Relaxed structures from a DFT study of gaseous BHMe; name: hydrido(methyl)boron

They can include metastable forms and fragments. An ion may have rearranged or come apart. Learned potentials proposed many of the starting structures.

The neutral form of BHMe (1 B, 1 C and 4 H atoms, doublet), relaxed in ωB97X-D3(BJ):
6
pbc="F F F"
B -0.877 -0.187 -0.67
H -0.727 -0.89 -1.628
C 0.184 0.229 0.374
H -0.126 0.995 1.088
H 0.424 -0.683 0.943
H 1.121 0.536 -0.107

The cation of BHMe (1 B, 1 C and 4 H atoms, charge +1, singlet), relaxed in ωB97X-D3(BJ):
6
pbc="F F F"
B -0.487 -0.352 -0.757
H -1.08 -0.783 -1.677
C 0.249 0.181 0.387
H -0.349 0.955 0.895
H 0.468 -0.628 1.103
H 1.199 0.627 0.051

The anion of BHMe (1 B, 1 C and 4 H atoms, charge -1, singlet), relaxed in ωB97X-D3(BJ):
6
pbc="F F F"
B -1.002 -0.093 -0.73
H -0.498 -0.944 -1.483
C 0.139 0.225 0.361
H -0.107 0.971 1.122
H 0.405 -0.714 0.883
H 1.062 0.555 -0.153
